Relaxed surfaces of LiNaSe2Bi2Te2 (R-3m)

Miller indices refer to the conventional cell with roughly a = 4.3 Å, c = 42.2 Å. A slab's termination, or an adsorbate's site, needn't be the most stable one. Unless it was free, the lattice is the bulk crystal's, which may come from another functional.

A (0001) slab (2 Bi, 1 Li, 1 Na, 2 Se and 2 Te atoms), relaxed in r2SCAN+rVV10 with the first 4 atoms held:
8
Lattice="4.2742 0 0 -2.1371 3.7016 0 0 0 26.9332" pbc="T T F"
Bi 0 2.468 11.319
Se 0 0 12.971
Li 2.137 1.234 14.476
Se 0 2.468 15.982
Na 0 0 7.59
Te 2.137 1.234 9.335
Bi 0 0 17.77
Te 2.137 1.234 19.555

A (01-18) slab (8 Bi, 4 Li, 4 Na, 8 Se and 8 Te atoms), relaxed in r2SCAN+rVV10 with the first 16 atoms held:
32
Lattice="4.2742 0 0 0 17.2387 0 0 0 24.3547" pbc="T T F"
Bi 2.137 6.404 10.445
Se 0 4.343 10.511
Te 0 8.659 10.515
Li 2.137 2.402 10.66
Na 2.137 11.022 10.66
Se 0 0.461 10.809
Te 0 13.384 10.805
Bi 2.137 15.64 10.875
Se 2.137 2.224 13.545
Bi 0 4.284 13.479
Te 2.137 6.54 13.55
Li 0 0.283 13.695
Na 0 8.902 13.695
Te 2.137 11.264 13.84
Se 2.137 15.581 13.844
Bi 0 13.52 13.91
Te 2.137 10.8 7.422
Se 2.137 6.445 7.6
Bi 0 8.649 7.578
Na 0 13.206 7.637
Te 2.137 15.536 7.801
Li 0 4.543 7.888
Bi 0 0.632 8.042
Se 2.137 2.547 8.016
Se 0 0.137 16.338
Bi 2.137 2.053 16.313
Li 2.137 15.38 16.467
Te 0 4.388 16.553
Na 2.137 6.717 16.718
Bi 2.137 11.275 16.777
Se 0 13.479 16.755
Te 0 9.123 16.933

A (0 1 -1 11) slab (16 Bi, 8 Li, 8 Na, 16 Se and 16 Te atoms), relaxed in r2SCAN+rVV10 with the first 22 atoms held:
64
Lattice="8.5484 0 0 2.1371 19.5947 0 0 0 25.4992" pbc="T T F"
Te 4.274 3.64 10.906
Te 8.548 3.64 10.906
Na 2.137 5.951 11.415
Na 6.411 5.951 11.415
Te 4.274 8.263 11.924
Te 8.548 8.263 11.924
Bi 2.137 10.48 12.343
Bi 6.411 10.48 12.343
Se 4.274 12.526 12.597
Se 8.548 12.526 12.597
Li 2.137 14.467 12.75
Li 6.411 14.467 12.75
Se 4.274 16.407 12.903
Se 8.548 16.407 12.903
Bi 2.137 18.453 13.157
Bi 6.411 18.453 13.157
Te 2.137 1.076 13.575
Te 6.411 1.076 13.575
Na 4.274 3.388 14.085
Na 8.548 3.388 14.085
Te 2.137 5.699 14.594
Te 6.411 5.699 14.594
Se 2.067 1.994 7.647
Se 6.482 1.989 7.648
Li 8.551 0.555 7.773
Bi 8.546 4.046 8.006
Bi 4.275 4.284 8.04
Te 2.14 6.321 8.188
Te 6.406 6.327 8.194
Na 4.259 8.571 8.784
Na 8.561 8.592 8.809
Te 2.136 10.905 9.197
Te 6.409 10.86 9.338
Bi 4.248 13.086 9.894
Bi 8.575 13.074 9.891
Se 6.404 15.034 10.114
Se 2.134 15.062 10.141
Se 2.14 18.911 10.067
Li 4.341 16.752 10.189
Li 8.467 16.755 10.188
Se 6.415 18.867 10.263
Bi 2.152 1.341 10.373
Bi 6.396 1.339 10.371
Bi 4.26 7.998 15.126
Bi 8.564 8 15.128
Se 2.133 10.067 15.237
Li 4.207 12.181 15.31
Li 8.629 12.179 15.311
Se 6.408 10.023 15.432
Se 2.144 13.899 15.385
Se 6.414 13.872 15.358
Bi 4.3 15.848 15.606
Bi 8.521 15.859 15.608
Te 2.139 18.074 16.161
Te 6.412 18.029 16.302
Na 6.399 0.747 16.691
Na 2.153 0.768 16.715
Te 4.272 3.018 17.311
Te 8.554 3.012 17.305
Bi 2.136 5.055 17.459
Bi 6.413 5.293 17.493
Li 6.409 8.784 17.726
Se 4.345 7.345 17.853
Se 8.478 7.35 17.851

A (01-15) slab (16 Bi, 8 Li, 8 Na, 16 Se and 16 Te atoms), relaxed in r2SCAN+rVV10 with the first 26 atoms held:
64
Lattice="8.5484 0 0 2.1371 15.4208 0 0 0 28.3898" pbc="T T F"
Bi 4.274 10.059 11.801
Bi 8.548 10.059 11.801
Te 2.137 7.834 12.176
Te 6.411 7.834 12.176
Na 4.274 5.489 12.499
Na 8.548 5.489 12.499
Te 2.137 3.144 12.821
Te 6.411 3.144 12.821
Bi 4.274 0.919 13.196
Bi 8.548 0.919 13.196
Se 4.274 14.333 13.666
Se 8.548 14.333 13.666
Li 2.137 12.459 14.195
Li 6.411 12.459 14.195
Se 4.274 10.586 14.723
Se 8.548 10.586 14.723
Bi 2.137 8.578 15.193
Bi 6.411 8.578 15.193
Te 4.274 6.353 15.568
Te 8.548 6.353 15.568
Na 2.137 4.008 15.891
Na 6.411 4.008 15.891
Te 4.274 1.664 16.214
Te 8.548 1.664 16.214
Bi 4.274 14.859 16.589
Bi 8.548 14.859 16.589
Se 4.218 13.534 8.141
Se 8.61 13.531 8.139
Li 2.138 14.882 8.126
Bi 6.41 11.639 8.599
Bi 2.14 11.702 8.607
Te 4.325 9.331 8.812
Te 8.503 9.339 8.809
Na 2.123 7.106 9.087
Na 6.429 7.06 9.067
Te 8.555 4.717 9.353
Te 4.27 4.761 9.368
Bi 2.171 2.664 9.923
Bi 6.382 2.671 9.923
Se 4.278 0.525 10.389
Se 8.547 0.576 10.354
Li 4.326 14.195 10.649
Li 8.501 14.195 10.647
Se 2.138 12.093 11.349
Se 6.411 12.121 11.3
Se 6.411 12.825 17.041
Se 2.137 12.797 17.089
Li 4.222 10.723 17.741
Li 8.596 10.723 17.743
Se 6.413 8.921 18.036
Se 2.134 8.972 18.001
Bi 4.241 6.833 18.466
Bi 8.578 6.826 18.467
Te 2.141 4.736 19.021
Te 6.404 4.78 19.036
Na 4.288 2.392 19.303
Na 8.531 2.437 19.323
Te 2.087 0.167 19.577
Te 6.457 0.158 19.581
Bi 6.408 13.216 19.783
Bi 2.139 13.279 19.791
Se 4.33 11.384 20.249
Li 6.41 10.036 20.264
Se 8.487 11.388 20.25
